Relaxed structures from a DFT study of these cases:
- the reaction Mo(CO)6 → Mo(CO)5* + CO on amorphous HfO2 with 6.7 OH per nm²
- Mo(CO)6 adsorbed on amorphous HfO2 with 6.7 OH per nm²

They can include metastable forms and reference structures, such as a clean host or a free molecule. Learned potentials proposed many of the starting structures, and made any amorphous part.

A slab (C6H14Hf28MoO69), relaxed in r2SCAN+rVV10 with the first 49 atoms held:
118
Lattice="11.0452 0 0 -0.3012 10.8186 0 0 0 35" pbc="T T F"
H 3.936 6.808 6
O 4.147 7.473 6.655
H 0.503 1.544 7.021
H 2.618 3.776 7.005
O 1.034 0.885 7.479
O 1.971 3.436 7.627
H 6.892 8.544 7.691
O 1.544 9.102 7.869
O 9.528 8.735 8.066
Hf 3.057 7.979 8.209
H 4.377 10.627 8.22
O 2.018 6.307 8.3
O 4.565 9.685 8.311
O 6.901 8.257 8.61
Hf -0.088 9.996 8.559
O 10.165 4.413 8.75
Hf 2.333 1.742 8.914
O 4.261 1.958 8.916
Hf 1.026 4.792 8.981
H 6.879 6.044 8.958
O 9.872 0.572 9.287
O 6.962 5.309 9.578
O 7.571 2.533 9.751
Hf 8.725 8.243 9.782
O 1.72 0.124 9.932
Hf 5.617 9.168 10.042
O 1.548 3.061 10.13
Hf 8.717 4.309 10.109
O 3.958 7.954 10.117
Hf 5.618 2.347 10.356
O 9.403 6.454 10.389
O 10.53 9.066 10.431
O 5.564 0.263 10.567
Hf 8.797 1.012 10.78
O 7.66 9.826 10.836
O 0.983 5.385 10.872
O 5.046 4.194 10.951
O 6.887 7.56 10.973
O 9.74 2.813 11.216
Hf 6.206 5.764 11.69
O 1.466 8.172 11.661
Hf 0.733 10.249 11.7
Hf -0.152 6.857 11.828
Hf 0.517 3.438 11.92
O 7.726 4.499 11.956
O 4.279 2.079 12.061
O 6.846 1.814 12.203
Hf 3.387 7.977 12.179
O 5.192 9.052 12.168
O 9.967 0.16 12.252
O 0.987 1.481 12.339
O 4.18 6.116 12.335
O 2.797 10.173 12.544
Hf 5.162 0.3 12.631
O 10.294 5.04 12.595
Hf 4.033 3.994 12.782
O 9.407 8.097 12.784
Hf 7.383 8.707 12.751
O 2.088 3.889 13.151
O 6.757 6.885 13.48
O 6.687 10.465 13.508
Hf 7.489 3.134 13.606
O 5.787 4.268 13.607
O 0.455 9.904 13.725
O 0.387 6.871 13.92
Hf 10.787 1.062 13.98
O 8.859 1.721 14.232
O -0.074 3.156 14.22
O 3.009 8.11 14.244
O 4.418 0.156 14.519
Hf 10.216 5.157 14.58
Hf 10.152 8.599 14.74
O 8.285 4.687 14.817
O 7.953 8.776 14.835
Hf 2.246 10.081 14.755
H 5.804 4.874 14.918
O 3.189 5.214 15.01
O 1.566 1.23 15.07
O 6.571 1.896 15.108
Hf 1.857 3.321 15.139
Hf 7.922 0.147 15.164
O 3.911 2.872 15.216
Hf 7.399 6.719 15.394
Hf 1.916 6.807 15.376
O 9.641 10.519 15.378
O 9.448 6.85 15.612
O 0.733 5.038 15.831
O 5.877 5.306 15.85
O 0.988 8.622 15.865
Hf 4.926 1.33 16.057
O 3.099 10.694 16.702
O 6.177 10.66 16.653
Hf 4.176 4.671 16.774
O 6.434 7.811 16.795
H 6.062 9.7 16.843
O 2.365 3.547 17.222
O 2.953 6.447 17.165
O 8.799 1.533 17.266
H 5.883 7.318 17.418
H 2.485 10.748 17.438
O 5.021 2.783 17.613
H 1.712 4.137 17.614
O 7.997 5.622 17.777
H 3.112 6.858 18.018
C 8.857 2.174 18.211
H 4.797 2.685 18.541
O 4.815 5.461 18.533
C 8.235 4.833 18.567
H 5.5 5.031 19.048
O 0.724 4.575 19.519
C 10.732 4.107 19.61
Mo 8.829 3.374 19.866
C 6.926 2.729 20.264
O 5.869 2.381 20.527
C 9.606 1.847 21.014
C 8.644 4.624 21.494
O 10.061 0.997 21.622
O 8.518 5.321 22.387
